Relaxed structures: amorphous Si62B23Na15 oxide

A learned potential made each cell by melting and quenching, and DFT then relaxed it at 0 K.

A cell of the glass, with its volume free (B9Na5O62Si23), relaxed in r2SCAN+rVV10:
99
Lattice="11.205 0 0 0 11.205 0 0 0 11.205" pbc="T T T"
O 0.44 5.808 0.061
O 5.211 7.623 0.174
Si 6.703 8.151 0.464
O 8.145 0.633 0.615
Si 3.639 7.573 0.553
O 3.181 9.152 0.758
Na 5.549 2.981 0.947
O 6.641 9.71 0.904
O 3.687 4.217 0.987
O 7.595 3.827 1.128
B 1.93 9.448 1.21
O 1.071 8.412 1.407
O 1.568 10.751 1.462
Si 0.11 5.524 1.609
O 7.514 7.322 1.572
Si 7.409 10.889 1.697
O 10.097 4.486 1.754
O 3.428 6.734 1.911
Si 3.094 5.126 2.116
Si 8.574 4.164 2.304
B 0.051 8.155 2.288
O 1.455 5.005 2.354
O 10.782 6.891 2.357
O 3.755 0.592 2.463
O 6.31 0.567 2.518
Si 2.172 0.348 2.714
O 8.451 10.312 2.772
O 1.423 1.752 2.994
Si 7.569 6.921 3.14
O 10.752 9.152 3.071
Si 5.005 0.072 3.347
O 8.073 5.414 3.272
O 8.777 2.952 3.406
O 5.027 9.657 3.465
O 3.658 4.816 3.643
O 6.079 7.187 3.74
Si 9.295 9.342 3.753
O 8.54 7.939 3.943
O 2.049 10.623 4.061
Si 5.194 8.345 4.41
Si 1.244 2.347 4.495
O 11.093 3.18 4.674
B 2.922 4.539 4.729
O 4.856 0.748 4.825
Si 9.544 2.698 4.782
O 3.743 7.738 4.791
O 2.445 3.281 5
O 9.517 1.12 5.112
O 9.475 9.984 5.223
B 1.591 11.006 5.296
O 1.222 1.094 5.538
O 6.854 2.22 5.601
O 2.612 5.466 5.707
O 5.907 8.852 5.784
B 9.423 11.194 5.855
O 8.976 3.575 6.044
Si 5.662 1.267 6.133
Si 3.336 6.86 6.092
O 6.6 4.804 6.307
O 1.48 10.113 6.307
Si 7.45 3.434 6.511
O 4.68 6.546 6.927
O 6.235 11.165 6.917
O 2.374 7.768 7.001
Si 5.522 9.722 7.087
O 9.285 0.019 7.219
O 4.869 2.148 7.247
O 3.925 9.974 7.226
Na 1.277 4.065 7.276
Si 2.438 9.345 7.342
Si 5.841 5.612 7.5
O 8.555 8.735 8.022
O 7.22 3.017 8.092
O 6.966 6.531 8.223
O 5.997 8.985 8.436
Si 9.288 10.13 8.421
O 5.173 4.507 8.507
Si 5.593 2.89 8.553
Si 7.28 8.033 8.741
O 11.099 2.761 8.753
O 2.39 2.486 8.854
O 1.512 5.47 8.856
O 1.911 9.537 8.857
O 10.809 9.896 8.856
B 1.185 2.211 9.197
B 0.631 9.062 9.169
B 10.656 1.856 9.708
O 0.428 7.853 9.707
O 8.506 10.745 9.721
Na 3.531 0.811 9.864
O 5.346 2.239 9.949
Na 3.266 4.336 9.975
Si 1.284 6.47 10.023
O 0.629 1.267 10.148
O 9.387 1.701 10.15
Na 8.272 3.743 10.257
O 7.56 7.962 10.316
B 8.676 0.586 10.574
O 2.789 6.927 10.559

A cell of the glass, with its volume free (B8Na6O61Si23), relaxed in r2SCAN+rVV10:
98
Lattice="10.8676 0 0 0 10.8676 0 0 0 10.8676" pbc="T T T"
Si 5.283 7.844 0.181
Si 2.398 9.073 0.19
Na 7.847 9.628 0.246
O 9.179 2.958 0.381
O 1.271 7.835 0.362
Si 10.716 7.158 0.52
O 3.764 8.196 0.54
O 6.573 2.92 0.647
B 2.852 4.535 0.744
Si 9.426 1.397 0.796
O 2.077 10.344 0.996
O 2.164 3.517 1.179
O 6.259 8.438 1.349
O 8.114 0.689 1.424
Na 0.074 4.123 1.485
O 3.347 5.581 1.545
Na 2.447 1.425 1.646
O 10.51 1.494 2.033
O 10.297 6.837 2.022
Si 6.496 3.266 2.237
O 7.87 4.083 2.584
O 5.267 4.202 2.635
Si 4.398 5.583 2.753
Si 7.484 0.555 2.937
O 6.45 1.827 3.034
O 5.227 6.933 2.996
Si 5.928 8.566 3.014
O 7.011 9.933 3.06
O 4.554 9.476 3.199
O 0.925 5.329 3.437
Si 10.131 1.655 3.644
Si 10.677 6.567 3.615
O 8.753 0.853 3.948
O 9.893 3.231 3.945
Si 8.671 4.329 3.974
O 2.145 3.064 4.13
O 9.307 5.778 4.122
O 3.021 0.578 4.183
O 3.529 5.363 4.153
Si 2.069 4.673 4.361
O 0.24 7.751 4.514
Si 4.112 10.277 4.509
O 0.475 1.102 4.562
O 6.496 8.152 4.602
Si 1.996 1.635 4.878
O 7.561 4.052 5.128
O 5.435 0.093 5.196
Na 4.799 6.86 5.535
O 3.556 9.14 5.516
B 6.941 8.651 5.772
O 1.707 4.934 5.927
B 7.491 3.022 6.02
Na 10.578 9.253 5.971
O 8.074 9.428 5.976
O 6.299 2.388 6.203
O 2.275 1.797 6.438
B 2.66 8.719 6.461
Si 5.799 0.887 6.565
O 8.662 2.653 6.643
O 2.692 7.344 6.642
O 6.22 8.289 6.923
B 8.109 10.358 7.011
Si 2.252 5.868 7.104
O 1.861 9.566 7.123
O 6.991 0.158 7.379
O 4.505 0.828 7.477
O 9.29 10.6 7.612
Si 3.067 1.476 7.829
O 3.623 5.332 7.789
Si 9.243 2.878 8.13
O 9.911 4.335 8.336
O 1.151 5.936 8.276
O 10.453 1.831 8.414
O 9.662 6.954 8.488
Si 6.58 7.936 8.478
O 3.401 2.848 8.576
O 6.596 6.35 8.575
B 1.799 9.986 8.582
O 2.233 0.501 8.74
Si 10.221 0.28 8.854
Si 10.562 5.668 8.912
O 8.035 8.594 8.921
O 0.392 9.961 8.946
Si 3.976 4.27 9.012
O 7.944 2.684 9.098
O 5.542 4.34 9.313
B 9.105 7.845 9.344
O 2.551 9.094 9.406
O 5.622 8.607 9.609
Na 2.825 6.88 9.689
B 6.317 5.524 9.753
O 3.079 4.79 10.242
O 7.613 5.049 10.32
O 9.634 0.422 10.387
Si 7.744 3.469 10.52
O 10.742 5.724 10.539
O 9.515 8.023 10.647
O 5.561 6.286 10.763

A cell of the glass, with its volume free (B9Na5O62Si23), relaxed in r2SCAN+rVV10:
99
Lattice="11.4563 0 0 0 11.4563 0 0 0 11.4563" pbc="T T T"
Si 2.364 8.908 0.236
Si 0.747 1.513 0.464
O 11.441 0.093 0.622
O 7.155 0.549 0.551
Si 8.033 10.621 0.764
Na 8.382 7.407 0.928
O 7.243 9.341 1.201
Na 5.252 8.331 1.493
Na 8.19 4.795 1.839
O 2.291 8.908 1.856
O 9.135 11.057 1.905
O 1.141 1.995 1.981
Na 3.538 2.326 1.981
Si 10.727 10.969 1.979
O 11.187 9.45 2.245
O 6.435 6.642 2.439
O 9.564 6.343 2.564
Si 1.016 8.645 2.845
O 0.707 7.076 2.883
O 3.98 0.461 2.971
O 4.811 4.985 3.063
O 11.23 0.46 3.203
B 0.582 1.544 3.169
B 4.547 10.816 3.178
B 5.948 5.811 3.321
O 5.127 9.704 3.337
O 2.689 4.029 3.449
O 0.051 4.634 3.395
Si 10.877 6.162 3.377
Na 7.205 8.773 3.447
B 3.758 4.8 3.897
Si 1.208 3.858 4.185
O 0.839 2.278 4.282
O 1.321 9.217 4.328
O 6.564 5.546 4.57
O 10.666 6.555 4.969
O 3.735 5.363 5.143
O 8.175 7.606 5.351
O 1.37 4.383 5.702
O 10.48 9.058 5.688
Si 0.55 9.657 5.682
Si 7.224 6.299 5.802
Si 9.789 7.595 5.812
O 0.503 11.248 5.777
Si 2.589 5.259 6.289
O 2.092 6.734 6.645
B 0.53 0.808 6.676
O 8.3 5.424 6.688
O 3.958 0.801 6.802
O 6.299 0.208 6.933
O 10.837 1.516 6.9
O 6.094 6.671 6.946
O 1.376 9.173 6.992
B 5.249 1.071 7.188
O 1.652 1.079 7.41
O 9.764 7.149 7.396
O 3.178 4.542 7.602
B 2.928 0.721 7.704
B 8.739 6.302 7.699
Si 1.808 7.838 7.772
O 8.364 1.587 7.935
O 5.515 2.235 7.867
Si 7.458 0.233 8.088
Si 9.961 1.731 8.238
O 8.52 10.455 8.203
Si 6.354 6.205 8.506
O 6.056 4.639 8.725
O 3.148 8.108 8.66
O 7.936 6.505 8.785
O 0.67 7.298 8.78
O 10.298 3.168 8.882
O 3.246 0.315 8.977
Si 5.507 3.206 9.156
Si 2.85 4.346 9.176
O 10.33 0.54 9.296
O 10.769 9.426 9.293
O 1.395 3.736 9.403
Si 9.623 10.53 9.438
O 6.605 0.144 9.47
O 5.404 7.042 9.519
O 3.979 3.322 9.72
Si 3.823 7.197 9.822
O 3.071 5.769 9.921
Si 11.341 3.702 9.998
Si 11.311 8.055 9.964
O 6.35 2.558 10.39
O 11.002 5.179 10.456
Si 3.21 0.323 10.577
O 10.081 7.29 10.654
Si 6.212 0.983 10.788
B 9.851 5.886 10.845
O 8.897 10.373 10.854
O 0.971 8.41 11.095
O 2.766 10.351 11.139
O 4.661 0.703 11.179
O 2.165 1.409 11.165
O 11.312 2.648 11.238
O 8.749 5.407 11.323
O 3.619 7.929 11.267

A cell of the glass, with its volume free (B8Na6O61Si23), relaxed in r2SCAN+rVV10:
98
Lattice="11.1967 0 0 0 11.1967 0 0 0 11.1967" pbc="T T T"
O 11.07 7.839 0.084
O 7.683 8.174 0.141
Si 6.443 7.147 0.327
Na 5.292 4.588 0.537
B 2.707 10.136 0.528
Si 10.533 6.412 0.612
O 1.628 9.312 0.679
O 5.171 7.995 0.907
O 11.083 0.588 1.068
O 0.622 5.564 1.14
Na 4.773 1.051 1.536
O 3.701 10.081 1.466
O 6.893 6.159 1.603
O 9.52 6.637 1.834
Si 4.44 8.767 2.082
B 10.86 1.13 2.314
O 2.061 3.785 2.477
Si 0.984 4.982 2.609
Si 8.148 6.304 2.6
O 9.571 1.182 2.761
O 3.424 7.74 2.798
O 0.693 1.599 3.093
O 3.436 1.535 3.21
O 5.474 9.416 3.154
Si 2.13 2.374 3.336
O 10.861 4.349 3.275
O 8.316 4.918 3.436
O 1.477 6.185 3.565
O 7.896 7.494 3.699
O 7.225 1.433 3.907
Si 2.462 7.363 4.051
Si 8.851 1.373 4.22
Si 9.597 4.35 4.257
O 5.839 6.201 4.595
O 1.649 8.647 4.579
Si 5.262 9.753 4.725
O 9.34 2.861 4.782
O 3.913 4.269 4.841
B 6.523 1.146 5.037
O 1.987 2.871 4.98
Si 6.941 7.327 4.985
O 5.68 0.068 5.111
B 2.303 9.799 5.058
O 3.739 9.62 5.16
O 9.169 0.3 5.317
O 3.378 6.773 5.261
Si 4.548 5.672 5.391
O 1.737 10.91 5.395
Na 3.547 0.953 5.496
Na 0.135 1.151 5.549
O 9.914 5.353 5.506
O 6.273 8.719 5.499
B 2.838 3.767 5.571
O 6.573 1.958 6.144
O 7.791 6.788 6.262
O 10.107 7.91 6.364
Si 9.369 6.473 6.514
Na 8.605 9.962 6.849
O 2.693 4.122 6.898
O 4.954 5.436 6.954
B 11.129 8.532 7.039
O 1.031 7.823 7.407
O 10.962 9.848 7.364
Si 6.958 1.695 7.7
O 8.516 2.058 7.911
Si 3.686 4.999 7.901
O 11.029 1.196 7.958
O 9.396 5.93 8.04
O 6.714 0.118 8.051
O 2.062 10.868 8.236
O 3.036 6.402 8.331
Si 0.459 10.925 8.361
Na 7.139 6.882 8.544
O 6.043 2.625 8.621
Si 9.897 2.116 8.73
Si 1.619 7.033 8.68
O 10.402 3.639 8.826
O 4.623 10.435 8.798
O 3.622 1.633 8.914
O 8.433 8.892 8.864
B 5.97 10.644 9.021
Si 10.349 5.209 9.144
O 0.643 5.803 9.05
Si 3.299 0.082 9.192
O 4.053 4.162 9.203
Si 4.699 2.697 9.563
O 1.804 8.076 9.899
O 0.047 10.639 9.897
O 9.715 1.533 10.223
O 6.541 10.2 10.159
O 6.043 6.236 10.319
Si 8.001 9.392 10.295
O 9.792 5.569 10.622
O 2.863 11.051 10.73
Si 10.225 0.167 10.956
B 1.077 8.422 11.007
O 4.983 2.512 11.087
O 8.985 10.378 11.172

A cell of the glass, with its volume free (B9Na5O62Si23), relaxed in r2SCAN+rVV10:
99
Lattice="11.36 0 0 0 11.36 0 0 0 11.36" pbc="T T T"
O 5.754 10.401 0.047
O 1.302 0.827 0.129
Si 3.523 3.881 0.068
Si 4.151 10.095 0.227
Si 1.125 5.467 0.257
O 2.663 5.127 0.638
O 0.186 4.207 0.654
O 3.509 0.165 0.804
O 8.315 10.132 0.887
Si 9.936 10.262 0.883
B 2.179 0.332 1.066
O 0.669 6.768 1.083
O 6.854 3.356 1.226
O 3.807 8.952 1.227
Si 8.158 2.382 1.355
O 4.209 3.166 1.352
O 10.636 8.925 1.423
O 10.417 0.13 1.779
O 9.411 3.247 1.884
O 9.497 6.626 1.919
Si 10.988 3.542 2.014
Si 10.911 7.463 1.999
Si 5.548 3.458 2.195
O 1.679 11.358 2.3
O 7.737 1.221 2.397
O 0.421 2.229 2.436
O 6.882 7.008 2.641
O 5.485 5.02 2.723
Na 4.645 7.606 2.699
Si 0.23 0.643 2.824
B 6.642 5.668 2.983
Si 8.447 6.68 3.144
O 11.298 4.632 3.19
Na 3.6 10.329 3.155
O 5.713 2.463 3.451
O 7.815 5.18 3.549
O 11.317 7.574 3.561
Si 6.717 1.186 3.66
O 5.804 11.221 3.736
O 11.319 0.396 4.337
O 9.032 7.592 4.326
O 5.087 9.048 4.359
B 10.445 7.874 4.628
B 5.892 10.04 4.576
Si 0.311 4.833 4.723
O 7.639 1.29 4.993
O 1.58 5.84 5.081
O 10.237 5.099 5.471
Na 10.096 1.713 5.635
O 1.054 3.607 5.586
O 6.879 10.152 5.591
O 3.715 4.179 5.798
O 10.754 8.341 5.79
Si 2.227 4.693 6.092
Na 11.306 10.43 6.103
Si 7.7 0.106 6.167
Na 8.614 8.758 6.362
O 4.737 2.222 6.645
O 9.169 11.083 6.552
B 4.525 3.566 6.732
Si 10.028 4.948 7.068
O 6.835 0.767 7.379
O 10.281 3.361 7.461
O 8.559 5.357 7.63
O 2.133 5.126 7.656
Si 5.383 1.245 7.8
O 5.032 4.318 7.76
O 11.042 5.927 7.829
O 2.27 9.819 7.779
O 4.444 11.313 7.969
B 1.333 8.96 8.315
O 1.605 7.639 8.367
Si 1.133 6.113 8.487
Si 3.121 10.822 8.742
O 0.197 9.56 8.798
O 2.227 0.796 9.016
O 9.107 1.642 9.033
Si 10.161 2.865 9.032
O 5.455 2.153 9.164
Si 5.535 3.782 9.215
Si 8.351 5.123 9.252
O 7.033 4.261 9.478
O 0.217 2.38 9.599
O 9.72 8.317 9.599
B 10.54 9.416 9.702
O 9.587 4.197 9.788
O 7.738 11.307 9.948
O 1.057 5.691 10.029
O 8.255 6.528 10.007
B 8.471 7.875 9.977
B 8.43 1.104 10.091
O 3.495 9.999 10.073
Si 1.573 1.714 10.167
O 7.433 8.705 10.251
O 4.656 4.405 10.408
O 2.581 2.898 10.581
O 10.411 10.37 10.672
Si 7.268 10.151 10.994
O 8.521 1.754 11.29
